Relaxed structures: amorphous SiO2/HfO2 with an oxide layer of 75% Y and 25% Ce

Each slab has the added oxide between SiO2 below and HfO2 above. Learned potentials melted, quenched and relaxed it. DFT then relaxed only its middle, for up to 12 steps.

A slab (Ce2Hf24O109Si24Y6), relaxed in r2SCAN:
165
Lattice="10.5 0 0 0 10.5 0 0 0 29" pbc="T T F"
O 6.786 10.088 5.232
O 9.535 0.22 5.437
O 4.285 0.281 5.425
O 1.712 0.873 5.36
O 4.627 8.132 5.491
O 4.343 5.45 5.739
O 7.779 2.079 5.791
O 3.583 2.873 5.784
O 2.183 6.984 5.806
Si 5.308 9.598 5.842
Si 8.001 0.454 5.97
Si 3.167 1.306 5.993
O 9.868 6.897 6.116
Si 0.483 0.132 6.172
Si 3.774 6.914 6.203
O 8.024 4.979 6.383
O 0.832 9.074 6.445
Si 4.42 4.039 6.566
Si 0.841 7.464 6.594
Si 7.532 3.424 6.715
O 5.934 3.531 6.773
Si 8.569 6.41 7.005
O 7.524 7.674 7.247
O 5.565 9.463 7.439
O 7.997 10.326 7.499
O 0.487 0.898 7.619
O 3.092 1.121 7.598
O 3.866 6.94 7.847
Si 7.041 9.083 8.001
O 8.294 2.97 8.066
O 3.903 4.361 8.081
O 1.005 6.893 8.118
O 9.058 6.115 8.516
Si 1.804 0.98 8.563
Si 3.947 5.738 8.954
Si 0.04 6.036 9.139
O 0.214 4.4 9.429
O 1.717 2.332 9.47
O 7.008 8.821 9.52
Si 7.927 2.74 9.621
O 6.395 2.233 9.709
O 2.185 10.297 9.663
O 5.312 5.893 9.879
O 2.739 5.881 10.042
O 8.819 1.62 10.398
O 8.225 4.138 10.385
O 4.073 3.005 10.49
O 4.588 0.451 10.734
Si 5.263 1.957 10.819
Si 2.503 2.745 10.818
Si 9.742 4.606 10.777
O 10.143 6.22 10.755
Si 3.016 0.061 11.046
Si 7.056 8.708 11.094
Si 5.534 6.293 11.466
O 7.213 10.313 11.517
Si 8.712 0.601 11.647
O 5.666 7.942 11.553
O 8.312 7.968 11.629
O 2.085 4.014 11.707
Si 2.653 5.551 11.655
O 2.422 1.416 11.765
O 10.031 10.213 11.763
O 9.945 3.92 12.212
O 4.213 5.623 12.216
O 3.005 9.41 12.186
O 5.818 2.215 12.321
O 6.7 5.672 12.396
O 1.763 6.469 12.558
O 8.545 1.062 13.214
Y 8.353 7.013 13.479
Ce 6.273 0.393 13.71
Si 9.569 3.913 13.788
Y 5.858 4.07 13.818
O 10.328 8.089 13.844
Si 2.834 9.567 13.802
Hf 10.171 9.989 13.782
O 1.566 0.031 14.12
O 7.297 9.155 14.133
O 8.026 3.688 14.216
O 9.911 5.436 14.343
Hf 1.29 6.547 14.53
O 0.005 2.846 14.566
O 2.714 8.145 14.618
O 4.157 10.128 14.598
O 4.577 2.465 14.969
O 2.146 4.851 14.999
Y 2.227 2.796 15.306
O 5.652 5.221 15.539
O 8.172 7.223 15.608
O 9.299 10.268 15.622
O 6.782 0.95 15.727
Ce 9.145 1.895 16.215
Hf 7.688 9.024 16.312
O 0.613 6.986 16.417
O 5.703 8.243 16.386
Hf 3.76 8.792 16.41
Hf 5.077 1.621 16.743
Y 9.239 5.743 16.677
O 0.78 1.769 16.808
Hf 5.498 6.25 17.129
O 1.935 9.41 17.108
O 3.216 2.336 17.32
O 8.475 3.688 17.314
O 3.484 7.045 17.282
O 4.263 10.445 17.62
O 7.356 6.289 17.846
O 9.115 8.597 17.865
O 7.085 10.05 17.993
Hf 1.825 0.689 18.123
Hf 0.626 8.125 18.118
O 5.872 2.575 18.29
O 9.036 1.497 18.366
O 4.698 5.125 18.594
O 10.048 6.352 18.749
O 0.296 10.097 18.981
Hf 7.704 2.905 19.085
Hf 8.756 10.16 19.287
Y 3.722 3.26 19.37
Hf 3.451 6.568 19.448
O 4.975 7.843 19.389
Hf 8.303 6.603 19.537
Y 5.526 9.806 19.543
O 1.947 7.91 19.666
O 2.47 1.392 19.841
O 7.298 1.093 20.047
O 7.629 4.722 19.975
O 2.434 4.845 19.972
O 7.608 8.454 20.031
O 3.597 3.022 21.605
O 8.848 3.018 21.601
O 3.597 6.521 21.604
O 8.847 6.517 21.602
O 3.597 10.019 21.604
O 8.846 10.016 21.602
O 1.069 3.018 21.8
O 6.319 3.017 21.799
O 1.069 6.519 21.799
O 6.318 6.517 21.797
O 1.069 10.02 21.8
O 6.318 10.018 21.797
Hf 2.181 1.269 22.088
Hf 7.431 1.268 22.084
Hf 2.182 4.771 22.088
Hf 7.432 4.768 22.084
Hf 2.183 8.27 22.087
Hf 7.431 8.268 22.085
Hf 4.846 3.018 23.189
Hf 10.094 3.017 23.188
Hf 4.845 6.517 23.188
Hf 10.094 6.517 23.187
Hf 4.845 10.017 23.189
Hf 10.095 10.017 23.188
O 0.74 1.267 23.612
O 3.548 1.271 23.562
O 5.99 1.267 23.61
O 8.797 1.27 23.559
O 0.738 4.768 23.61
O 3.548 4.774 23.564
O 5.99 4.766 23.61
O 8.798 4.769 23.56
O 0.74 8.268 23.612
O 3.548 8.27 23.563
O 5.991 8.267 23.608
O 8.797 8.268 23.56

A slab (Ce2Hf24O109Si24Y6), relaxed in r2SCAN:
165
Lattice="10.5 0 0 0 10.5 0 0 0 29" pbc="T T F"
O 10.209 9.089 5.2
O 7.659 10.104 5.191
O 9.969 1.146 5.288
O 5.818 1.536 5.305
O 5.078 9.391 5.266
O 4.571 6.675 5.382
O 2.568 8.235 5.401
O 1.618 2.688 5.551
Si 9.177 10.267 5.721
Si 6.171 0 5.767
O 4.926 4.071 5.752
O 2.42 5.132 5.792
O 7.561 3.459 5.94
Si 4.148 8.184 5.855
Si 1.2 8.951 5.915
O 1.77 10.483 5.927
Si 0.911 1.338 6.057
Si 6.017 2.934 6.145
Si 4.015 5.354 6.17
Si 1.333 4.062 6.386
O 10.188 4.301 6.392
Si 8.727 3.839 7.029
O 0.701 8.116 7.219
O 6.209 0.022 7.397
O 9.097 10.41 7.361
O 4.386 8.223 7.478
O 0.667 1.459 7.657
O 5.759 2.565 7.715
O 4.184 5.686 7.779
O 1.819 3.884 7.907
O 8.077 5.046 7.891
O 8.884 2.545 8.003
Si 9.695 1.157 8.247
Si 5.887 1.155 8.506
Si 4.749 7.035 8.538
O 6.361 6.863 8.748
Si 0.97 7.788 8.754
O 4.409 0.854 9.103
Si 7.538 5.861 9.194
O 1.164 6.161 9.152
O 2.261 8.653 9.154
Si 1.607 4.56 9.358
O 10.315 8.564 9.544
O 7.005 1.027 9.667
O 9.932 1.081 9.84
O 8.597 6.809 9.93
O 2.007 1.306 10.07
O 3.041 4.427 10.135
O 4.218 7.401 10.052
O 0.58 3.557 10.192
O 7.041 4.835 10.341
Si 3.518 0.917 10.418
Si 3.033 8.412 10.526
Si 0.611 1.929 10.598
Si 9.173 8.157 10.607
O 8.18 9.392 10.844
Si 7.342 0.301 11.143
O 3.473 9.894 11.084
O 4.016 2.12 11.416
Si 3.644 3.737 11.464
O 2.192 7.82 11.762
O 5.928 10.409 11.78
O 5.079 4.327 11.888
Si 6.613 4.965 11.902
O 9.976 7.702 11.937
O 8.067 1.323 12.14
O 0.456 1.694 12.184
O 2.58 3.901 12.634
O 6.626 6.415 12.581
Si 0.867 7.498 12.744
O 7.46 3.902 12.809
O 1.038 5.943 13.113
Y 4.627 9.595 13.212
Y 9.313 2.671 13.311
Ce 5.742 2.658 13.835
Si 1.746 4.654 13.799
Y 0.863 0.125 13.986
O 2.992 0.176 13.998
O 0.845 8.477 13.994
O 0.564 3.729 14.405
O 5.509 4.756 14.511
O 5.677 0.524 14.643
Hf 6.559 6.604 14.633
O 9.502 1.127 14.774
O 5.309 8.271 14.758
O 4.079 2.744 14.884
O 7.819 8.241 14.995
O 2.665 5.001 15.07
O 8.202 5.567 15.42
Hf 6.552 9.604 15.887
Y 3.489 0.948 15.971
O 1.284 0.747 16.099
Hf 4.36 4.552 16.286
O 5.74 6.155 16.553
Y 9.2 7.432 16.558
O 6.139 3.241 16.686
Y 1.101 4.128 16.676
Hf 9.902 0.982 16.789
O 9.418 3.135 16.767
O 7.523 0.672 16.917
Hf 7.87 4.341 16.985
O 9.536 9.539 16.993
O 3.098 2.957 17.177
O 4.929 10.173 17.233
O 0.223 5.989 17.357
O 2.945 5.54 17.475
O 7.142 8.464 17.499
O 8.081 5.927 18.124
Hf 6.473 1.772 18.219
O 0.8 2.452 18.383
Hf 6.29 6.78 18.517
O 9.362 0.762 18.925
O 4.593 1.672 18.904
O 7.729 3.114 18.923
O 5.193 5.119 18.899
Hf 8.329 9.479 18.878
O 4.475 7.782 19.042
Hf 2.724 2.446 19.114
O 9.605 7.991 19.057
Hf 3.41 5.981 19.284
Hf 0.074 6.365 19.328
Ce 4.462 9.897 19.454
Hf 9.678 2.651 19.626
O 6.811 0.346 19.674
O 9.872 4.529 19.689
O 2.45 0.588 19.811
O 1.847 7.278 19.766
O 2.31 4.28 19.854
O 7.13 7.966 19.903
O 0.477 2.459 21.439
O 5.727 2.461 21.443
O 0.482 5.962 21.442
O 5.73 5.96 21.442
O 0.48 9.464 21.442
O 5.73 9.463 21.444
O 3.005 2.461 21.641
O 8.256 2.46 21.639
O 3.009 5.959 21.64
O 8.258 5.96 21.637
O 3.008 9.461 21.64
O 8.257 9.461 21.646
Hf 1.894 0.71 21.925
Hf 7.145 0.71 21.929
Hf 1.895 4.21 21.926
Hf 7.144 4.21 21.926
Hf 1.897 7.71 21.926
Hf 7.146 7.71 21.928
Hf 4.48 2.46 23.03
Hf 9.731 2.459 23.027
Hf 4.482 5.959 23.029
Hf 9.731 5.959 23.027
Hf 4.482 9.46 23.029
Hf 9.734 9.459 23.03
O 0.53 0.711 23.399
O 5.778 0.712 23.401
O 0.527 4.21 23.397
O 5.777 4.209 23.399
O 8.586 4.21 23.45
O 0.529 7.712 23.398
O 5.779 7.708 23.4
O 3.337 0.711 23.452
O 8.588 0.712 23.454
O 3.335 4.211 23.455
O 3.338 7.711 23.451
O 8.588 7.707 23.454

A slab (Ce2Hf24O109Si24Y6), relaxed in r2SCAN:
165
Lattice="10.5 0 0 0 10.5 0 0 0 30" pbc="T T F"
O 7.376 3.233 5.376
O 6.539 0.26 5.784
Si 7.037 1.801 6.161
O 9.09 5.178 6.276
O 6.461 5.6 6.33
Si 7.638 4.477 6.417
O 8.537 1.467 6.689
O 10.352 9.984 6.745
O 4.227 7.091 6.79
O 6.605 8.215 6.848
O 5.668 2.308 6.901
O 0.634 2.072 6.969
O 10.481 7.232 7.004
Si 6.073 9.755 7
O 4.453 9.65 7.138
Si 5.798 6.813 7.159
Si 9.944 0.983 7.275
O 2.06 8.692 7.271
O 3.15 3.108 7.366
O 0.946 4.693 7.378
Si 10.15 5.696 7.401
Si 0.469 8.68 7.521
Si 3.575 8.362 7.607
Si 1.544 3.213 7.707
O 7.687 3.846 7.915
Si 4.573 2.698 8.027
O 6.627 10.364 8.416
O 5.784 6.479 8.766
O 9.738 0.863 8.876
O 5.279 3.87 8.941
O 9.519 5.755 8.895
O 4.537 1.378 8.983
O 0.088 8.867 9.103
O 3.736 7.984 9.197
O 1.504 2.949 9.295
Si 6.876 3.673 9.299
Si 5.978 0.838 9.548
O 6.979 2.114 9.766
Si 10.05 10.142 9.924
Si 4.891 7.123 9.98
Si 9.058 5.302 10.345
O 7.574 4.624 10.388
O 8.668 9.734 10.687
Si 1.076 3.464 10.78
O 10.109 4.18 10.855
O 4.275 5.993 10.935
O 5.798 8.071 10.934
O 5.713 0.175 10.957
O 0.602 10.434 11.128
O 2.234 4.465 11.237
O 8.957 6.572 11.304
O 0.929 2.288 11.845
Si 5.678 9.369 11.898
Si 3.579 4.962 11.954
O 4.598 3.711 12.272
Si 8.688 9.699 12.304
Si 0.461 0.885 12.482
O 9.334 0.613 12.836
O 7.116 9.581 12.779
Si 9.269 6.87 12.879
O 9.56 8.474 12.92
O 4.456 9.439 12.881
O 3.185 5.662 13.369
O 10.354 5.807 13.379
O 6.926 2.916 13.544
Si 5.341 3.214 13.64
O 1.359 0.53 13.759
O 7.977 6.501 13.81
Ce 8.922 4.144 13.86
O 10.323 2.87 14.204
O 4.774 1.828 14.307
Y 3.389 0.041 14.402
Y 6.979 0.589 14.74
O 4.95 4.392 14.764
Si 3.391 5.141 14.901
O 8.563 9.657 15.275
O 2.561 3.84 15.405
O 5.735 9.505 15.473
Ce 7.702 7.878 15.71
O 2.542 9.071 15.695
Y 0.958 2.345 16.004
O 8.49 3.718 15.972
O 3.329 6.252 16.034
Y 0.51 9.153 16.319
O 9.806 7.242 16.427
O 6.139 6.743 16.533
Y 4.331 8.171 16.548
O 2.853 1.272 16.558
O 6.549 1.784 16.556
Y 4.393 2.962 16.566
O 10.162 0.719 16.66
Si 7.449 3.118 17.021
O 6.255 4.089 17.515
O 1.276 7.494 18.191
O 7.955 7.538 18.184
O 1.044 2.181 18.344
O 8.228 2.374 18.264
O 3.836 4.361 18.265
Hf 9.889 6.394 18.269
O 0.903 4.926 18.398
O 4.604 9.808 18.359
O 1.052 10.058 18.429
O 4.552 1.874 18.511
O 8.316 5.073 18.534
Hf 6.469 6.11 18.486
O 4.49 7.05 18.511
O 8.034 10.235 18.499
Hf 2.73 0.89 18.691
Hf 9.826 0.889 18.676
Hf 2.694 6.01 18.73
Hf 6.275 0.784 18.799
Hf 4.525 3.421 19.949
O 9.828 7.597 19.911
Hf 8.061 8.731 19.918
Hf 0.976 3.537 19.965
Hf 8.146 3.634 20
Hf 4.553 8.562 20.006
Hf 1.11 8.696 19.964
O 6.401 2.293 20.105
O 6.366 7.548 20.1
O 2.745 2.312 20.174
O 9.782 2.326 20.17
O 2.764 7.509 20.247
O 6.2 4.838 20.265
O 2.737 4.867 20.441
O 2.817 10.075 20.353
O 6.251 10.067 20.409
O 9.828 10.087 20.379
O 9.837 4.822 20.506
O 1.042 3.694 22.082
O 4.536 3.695 22.081
O 8.039 3.699 22.076
O 1.037 8.945 22.078
O 4.545 8.946 22.077
O 8.036 8.947 22.079
O 1.038 0.97 22.279
O 4.542 0.97 22.272
O 8.04 0.975 22.263
O 1.042 6.219 22.274
O 4.539 6.222 22.27
O 8.039 6.222 22.271
Hf 2.79 5.105 22.566
Hf 6.288 5.106 22.561
Hf 9.789 5.108 22.561
Hf 2.789 10.357 22.561
Hf 6.292 10.355 22.561
Hf 9.787 10.357 22.562
Hf 1.039 2.443 23.666
Hf 4.541 2.439 23.663
Hf 8.039 2.441 23.658
Hf 1.04 7.691 23.662
Hf 4.541 7.691 23.661
Hf 8.038 7.692 23.663
O 2.789 3.733 24.04
O 6.288 3.732 24.032
O 9.788 3.735 24.033
O 2.79 8.984 24.03
O 6.289 8.983 24.037
O 9.784 8.984 24.034
O 2.791 1.292 24.089
O 6.294 1.29 24.086
O 9.784 1.293 24.089
O 2.791 6.543 24.089
O 6.288 6.541 24.088
O 9.789 6.543 24.087

A slab (Ce2Hf24O109Si24Y6), relaxed in r2SCAN:
165
Lattice="10.5 0 0 0 10.5 0 0 0 29" pbc="T T F"
O 6.931 1.698 5.043
O 6.355 4.455 5.273
O 7.755 9.486 5.267
O 8.863 3.273 5.392
O 6.727 7.056 5.542
O 9.401 7.14 5.63
Si 7.271 3.165 5.687
Si 6.895 0.259 5.845
O 5.298 10.439 5.847
O 0.881 2.665 5.88
Si 8.002 7.991 5.929
O 4.234 6.1 5.957
Si 5.842 5.8 6.088
O 1.516 6.285 6.096
O 3.029 1.208 6.465
Si 10.006 3.238 6.529
O 3.01 3.944 6.487
Si 10.464 6.344 6.636
Si 2.876 5.554 6.681
Si 2.219 2.569 6.799
O 10.113 4.796 6.975
Si 4.367 0.51 7.05
O 7.133 3.147 7.3
O 7.339 0.576 7.403
O 8.03 8.326 7.514
O 6.109 5.636 7.675
O 9.803 2.257 7.848
O 5.075 1.674 7.953
O 4.183 9.731 8.012
O 10.271 7.116 8.06
Si 6.678 1.872 8.17
O 2.779 5.827 8.281
O 1.797 2.549 8.379
Si 8.895 7.682 8.718
Si 0.331 2.554 9.101
O 2.322 8.177 9.141
Si 6.57 5.951 9.154
O 8.156 6.28 9.198
Si 3.293 9.444 9.321
Si 2.492 6.645 9.641
O 2.365 0.177 9.658
O 7.103 1.857 9.707
O 6.036 7.359 9.78
O 0.049 3.909 9.884
O 9.03 8.562 10.052
O 6.26 4.786 10.223
O 0.285 1.383 10.255
O 1.209 6.149 10.427
O 4.31 9.201 10.546
O 3.752 6.624 10.683
Si 1.748 0.936 10.934
Si 4.901 7.756 10.914
Si 0.28 4.997 11.088
O 2.746 2.152 11.243
Si 6.831 1.644 11.294
O 5.272 1.357 11.588
O 9.396 5.567 11.575
Y 7.926 7.005 11.651
Y 9.642 9.976 11.676
Si 6.127 4.346 11.806
O 7.931 0.737 11.996
O 7.171 3.094 12.02
O 4.633 3.816 12.09
O 1.306 0.013 12.184
Si 4.055 2.287 12.226
O 5.673 7.801 12.29
O 1.079 4.374 12.357
O 6.603 5.486 12.792
O 8.796 8.475 12.874
O 0.118 2.196 13.483
O 3.583 1.869 13.668
Si 0.551 3.745 13.756
Y 8.345 2.376 14.049
O 3.079 6.179 14.159
Y 5.125 6.632 14.155
O 9.655 4.395 14.296
Y 1.844 0.959 14.396
O 8.793 0.321 14.771
Y 7.856 8.703 14.84
O 6.375 2.197 14.999
O 1.655 3.819 14.957
O 5.762 8.595 15.048
O 3.04 9.909 15.286
O 7.952 6.649 15.54
O 5.707 4.748 15.622
Hf 2.36 5.526 15.803
O 0.513 6.33 15.888
Si 6.476 3.312 16.127
O 8.068 3.646 16.143
Hf 9.241 5.333 16.104
O 0.32 9.02 16.126
O 0.572 1.529 16.257
O 4.271 6.765 16.352
Hf 9.675 0.042 16.479
Ce 4.394 9.339 16.57
Si 5.005 5.457 16.938
O 8.165 9.17 17.052
O 3.736 4.477 17.311
O 5.873 3.188 17.632
Hf 0.684 7.716 17.594
O 5.205 0.683 17.874
O 2.02 6.235 17.865
O 2.467 1.144 17.986
O 10.128 4.136 17.991
O 6.156 5.923 17.997
O 9.273 6.647 17.985
O 2.518 8.761 17.986
O 9.364 1.184 18.129
Hf 0.608 2.351 18.119
Hf 7.402 7.757 18.35
Hf 4.072 2.427 18.448
O 5.601 8.695 18.52
O 2.111 3.395 18.998
O 0.126 9.141 19.019
Ce 2.255 10.137 19.488
Hf 9.364 5.248 19.574
Hf 2.603 5.269 19.565
Hf 6.011 10.436 19.576
Hf 9.26 0.003 19.737
O 7.776 9.132 19.729
O 7.861 3.953 19.755
Hf 6.12 4.811 19.764
O 4.47 3.706 19.896
O 0.589 1.174 20.041
O 4.21 0.97 20.118
O 7.561 1.115 20.138
O 0.715 6.111 20.125
O 4.223 6.3 20.134
O 7.662 6.482 20.064
O 2.429 5.194 21.774
O 5.935 5.196 21.771
O 9.438 5.189 21.772
O 2.434 10.445 21.776
O 5.937 10.446 21.776
O 9.432 10.44 21.773
O 2.435 2.47 21.965
O 5.934 2.472 21.962
O 9.434 2.465 21.968
O 2.435 7.72 21.965
O 5.934 7.722 21.963
O 9.436 7.717 21.965
Hf 0.685 1.352 22.257
Hf 4.184 1.355 22.257
Hf 7.683 1.352 22.258
Hf 0.684 6.6 22.258
Hf 4.183 6.606 22.255
Hf 7.683 6.604 22.253
Hf 2.434 3.938 23.356
Hf 5.934 3.939 23.353
Hf 9.434 3.937 23.357
Hf 2.435 9.187 23.358
Hf 5.935 9.188 23.356
Hf 9.434 9.186 23.356
O 0.682 5.228 23.733
O 4.183 5.23 23.724
O 7.684 5.231 23.724
O 0.682 10.477 23.728
O 4.185 10.48 23.728
O 7.685 10.479 23.732
O 0.686 2.787 23.783
O 4.185 2.789 23.782
O 7.681 2.79 23.783
O 0.685 8.037 23.784
O 4.185 8.038 23.784
O 7.683 8.038 23.78

A slab (Ce2Hf24O109Si24Y6), relaxed in r2SCAN:
165
Lattice="10.5 0 0 0 10.5 0 0 0 30" pbc="T T F"
O 0.493 5.216 5.445
O 2.573 7.153 5.633
O 10.473 7.84 5.888
O 10.097 2.412 6.049
Si 1.056 6.641 6.071
O 5.292 7.533 6.153
O 3.752 9.564 6.185
O 7.954 8.522 6.298
Si 0.107 3.94 6.437
O 7.368 5.939 6.513
Si 3.743 7.962 6.485
O 5.491 1.182 6.652
Si 6.806 7.455 6.769
Si 9.496 8.738 6.841
O 10.063 10.273 6.775
O 2.925 1.389 6.924
Si 4.159 0.345 7.077
O 1.523 3.655 7.141
O 8.011 1.134 7.185
Si 9.605 1.288 7.157
O 6.892 3.44 7.306
O 9.396 4.462 7.375
Si 7.82 4.749 7.538
Si 6.64 1.864 7.583
O 1.114 6.364 7.663
Si 2.595 2.684 7.815
O 3.295 7.754 8.05
O 3.906 3.559 8.134
O 6.683 7.696 8.38
O 9.544 8.254 8.402
O 5.128 5.672 8.602
O 4.412 10.347 8.614
O 10.08 1.79 8.651
Si 2.109 6.927 8.795
O 6.284 1.548 9.148
O 7.615 5.301 9.057
O 2.072 2.208 9.251
Si 4.027 4.717 9.255
Si 6.416 6.373 9.265
O 2.729 5.625 9.566
Si 5.274 0.478 9.835
O 1.259 7.853 9.799
Si 0.551 2.231 9.872
Si 10.111 7.949 9.919
O 10.399 3.553 10.482
O 9.525 6.599 10.52
O 4.627 4.104 10.624
O 6.088 9.887 10.731
O 6.214 6.717 10.782
O 4.298 1.245 10.867
O 0.716 1.092 11.012
O 9.765 9.169 10.956
Y 8.926 4.791 11.351
Si 5.223 4.037 12.11
O 6.779 3.72 12.35
Si 6.319 9.713 12.342
Si 6.138 6.727 12.384
Si 4.138 1.293 12.476
Si 9.487 9.366 12.547
Si 1.057 1.118 12.578
O 7.899 9.865 12.697
O 4.958 5.605 12.757
O 5.743 8.238 12.804
O 2.648 0.781 12.86
O 4.403 2.864 12.939
O 7.574 6.223 12.864
O 5.348 0.334 13.066
O 0.786 2.602 13.13
O 10.496 0.028 13.208
O 9.787 8.026 13.377
O 9.871 4.836 13.461
Si 0.437 3.783 14.176
Hf 8.867 6.563 14.409
O 1.783 4.602 14.631
Y 6.536 3.449 14.879
Ce 3.307 6.11 15.002
O 7.618 7.951 15.059
O 10.123 3.081 15.408
O 4.87 4.796 15.364
O 1.809 1.449 15.677
O 7.707 5.259 15.671
O 5.235 2.037 15.898
O 10.206 6.39 16.05
O 4.564 7.292 16.074
O 2.017 7.813 16.39
O 8.281 0.418 16.47
Ce 0.146 0.848 16.471
O 10.049 8.99 16.513
Hf 7.844 8.932 16.637
O 7.564 2.948 16.847
Si 0.454 7.652 16.817
O 5.985 9.707 16.796
Y 9.373 4.337 16.996
Y 5.936 5.783 17.136
Hf 6.514 1.234 17.206
Y 3.209 2.538 17.207
Y 3.897 9.151 17.313
O 1.292 3.745 17.76
O 1.943 0.404 17.936
O 4.396 4.379 17.929
O 7.4 7.436 17.965
O 4.545 0.895 18.185
O 0.297 7.387 18.411
O 4.803 7.658 18.73
O 10.051 0.758 18.89
O 6.899 0.659 19.223
O 9.69 4.231 19.159
O 6.65 4.548 19.228
O 3.034 2.835 19.597
Hf 1.301 4.118 19.681
Hf 1.429 0.525 19.812
Hf 4.633 4.223 19.89
Hf 6.804 7.68 19.864
O 2.972 5.627 20.027
O 3.178 9.608 19.952
Hf 4.987 0.601 20.08
O 8.353 8.997 20.091
Hf 9.954 7.585 20.189
Hf 8.661 0.593 20.265
Hf 8.221 4.279 20.42
O 8.264 6.405 20.438
Hf 3.703 7.481 20.362
O 0.766 2.339 20.676
O 5.43 2.454 20.714
O 0.492 5.937 20.74
O 5.433 6.231 20.725
O 5.692 9.254 20.723
O 0.464 9.415 20.68
O 8.181 2.38 20.828
O 4.357 0.684 22.325
O 9.607 0.681 22.321
O 4.357 4.188 22.327
O 9.608 4.182 22.317
O 4.356 7.684 22.328
O 9.606 7.681 22.318
O 1.637 0.68 22.524
O 6.886 0.68 22.511
O 1.638 4.179 22.521
O 6.887 4.18 22.512
O 1.637 7.682 22.523
O 6.883 7.678 22.519
Hf 0.524 2.43 22.806
Hf 5.772 2.43 22.802
Hf 0.524 5.93 22.803
Hf 5.77 5.928 22.81
Hf 0.523 9.43 22.806
Hf 5.772 9.43 22.805
Hf 3.111 0.68 23.913
Hf 8.358 0.678 23.903
Hf 3.109 4.18 23.913
Hf 8.36 4.178 23.902
Hf 3.109 7.68 23.914
Hf 8.361 7.677 23.904
O 1.964 2.43 24.338
O 4.407 2.433 24.279
O 7.213 2.428 24.326
O 9.655 2.433 24.277
O 1.964 5.931 24.334
O 4.407 5.931 24.289
O 7.214 5.926 24.332
O 9.656 5.928 24.274
O 1.965 9.431 24.337
O 4.408 9.433 24.283
O 7.215 9.431 24.327
O 9.656 9.427 24.277

A slab (Ce2Hf24O109Si24Y6), relaxed in r2SCAN:
165
Lattice="10.5 0 0 0 10.5 0 0 0 29" pbc="T T F"
O 1.396 0.926 5.115
O 4.021 1.155 5.156
O 2.792 8.955 5.161
O 6.609 2.054 5.31
O 0.823 3.657 5.42
Si 2.76 0.124 5.575
O 9.337 1.757 5.562
O 4.261 6.503 5.612
O 4.731 3.863 5.685
Si 0.438 2.083 5.805
Si 5.057 2.26 5.843
O 1.676 6.366 6.009
Si 2.963 7.455 5.992
O 9.622 5.495 6.221
Si 7.914 2.068 6.315
Si 0.707 5.04 6.359
Si 5.08 5.308 6.41
O 6.716 5.609 6.423
O 8.079 3.522 7.019
Si 8.201 5.135 6.992
O 2.84 0.066 7.194
O 0.707 1.94 7.387
O 7.493 1.018 7.506
O 5.08 1.998 7.456
O 3.342 8.028 7.469
O 5.368 9.921 7.769
O 1.086 4.467 7.871
O 4.499 5.243 7.939
Si 3.788 9.513 7.962
Si 6.01 0.874 8.185
O 8.447 5.785 8.449
Si 0.792 3.009 8.59
O 9.774 2.87 9.176
O 3.218 9.582 9.496
Si 4.613 5.104 9.567
O 8.982 7.996 9.595
Si 9.246 6.388 9.744
O 5.944 1.088 9.772
O 1.844 3.022 9.782
O 5.308 3.643 9.921
O 9.156 0.34 9.973
O 3.127 5.438 10.141
O 0.308 5.983 10.092
O 5.705 6.116 10.289
Si 9.243 1.918 10.362
O 0.575 9.038 10.372
Si 9.467 9.297 10.464
Si 1.966 9.869 10.505
O 1.515 0.867 10.571
Si 6.143 2.448 10.637
O 7.789 2.572 10.799
Si 1.703 5.614 10.969
O 8.363 5.803 11.008
Si 1.508 2.402 11.315
Si 6.803 6.032 11.493
O 10.268 2.301 11.598
O 8.631 9.203 11.843
O 1.449 4.263 11.852
O 2.578 9.389 11.948
O 1.973 6.851 11.994
O 5.562 2.248 12.139
O 6.597 4.683 12.379
O 6.766 7.347 12.413
O 2.546 2.06 12.517
O 6.128 9.824 12.754
Si 7.41 8.803 12.858
Si 2.043 8.137 12.991
Y 9.036 3.868 13.098
Ce 4.195 0.046 13.296
Si 5.906 3.46 13.27
O 0.617 8.628 13.547
O 4.563 3.897 13.922
Y 2.417 3.835 14.049
O 3.327 8.386 13.971
O 7.194 2.884 14.072
O 0.246 3.441 14.216
O 8.919 5.528 14.349
O 8.073 8.681 14.316
O 1.796 6.027 14.776
O 5.077 0.505 15.132
Hf 10.117 9.037 15.222
O 2.717 1.572 15.311
O 9.415 0.488 15.448
Hf 0.035 5.389 15.615
Ce 7.267 6.856 15.814
Y 7.356 1.558 15.94
O 5.536 5.731 15.91
Y 3.7 7.081 15.879
O 9.643 7.303 16.047
O 5.519 8.383 15.965
Y 0.463 2.037 16.119
Si 4.073 1.362 16.174
O 1.73 3.962 16.239
O 1.391 8.953 16.24
O 9.444 3.65 16.366
O 5.082 2.547 16.494
O 3.762 0.433 17.538
O 6.876 0.265 17.626
O 7.315 7.985 17.713
O 0.506 0.423 17.764
O 7.438 2.759 17.752
O 0.172 5.581 17.817
O 3.545 5.693 17.779
Y 5.477 4.176 17.932
O 7.468 5.412 17.899
O 3.725 8.314 17.873
Hf 5.699 9.135 17.859
Hf 2.028 9.562 17.998
Hf 1.966 4.359 18.169
Hf 9.001 4.003 18.318
O 0.472 2.973 18.47
O 3.298 3.01 18.599
O 1.668 8.054 19.276
Hf 7.239 1.359 19.377
Hf 7.362 6.806 19.427
Hf 0.02 1.263 19.526
Hf 3.983 1.418 19.535
Hf 0.121 6.789 19.53
Hf 3.807 6.829 19.46
O 5.572 7.896 19.528
O 5.619 2.573 19.595
O 9.045 7.858 19.61
O 8.895 2.571 19.741
O 5.472 0.019 19.835
O 8.937 0.108 19.928
O 2.066 0.342 19.851
O 5.362 5.434 19.851
O 1.988 5.465 19.94
O 9.034 5.322 19.958
O 0.233 1.282 21.578
O 3.743 1.282 21.58
O 7.233 1.283 21.581
O 0.237 6.534 21.578
O 3.741 6.531 21.579
O 7.235 6.533 21.579
O 0.237 4.003 21.767
O 3.739 4.002 21.769
O 7.242 4.003 21.771
O 0.233 9.254 21.781
O 3.737 9.253 21.778
O 7.231 9.252 21.78
Hf 1.989 5.117 22.056
Hf 5.49 5.119 22.056
Hf 8.989 5.117 22.057
Hf 1.985 10.365 22.062
Hf 5.485 10.37 22.067
Hf 8.982 10.366 22.064
Hf 0.235 2.53 23.161
Hf 3.737 2.53 23.163
Hf 7.237 2.531 23.165
Hf 0.234 7.776 23.167
Hf 3.735 7.777 23.167
Hf 7.232 7.777 23.168
O 1.985 1.231 23.534
O 5.486 1.234 23.544
O 8.982 1.231 23.537
O 1.985 6.477 23.534
O 5.486 6.48 23.538
O 8.986 6.479 23.536
O 1.986 3.673 23.581
O 5.488 3.677 23.582
O 8.99 3.675 23.587
O 1.985 8.92 23.59
O 5.482 8.924 23.596
O 8.981 8.921 23.592
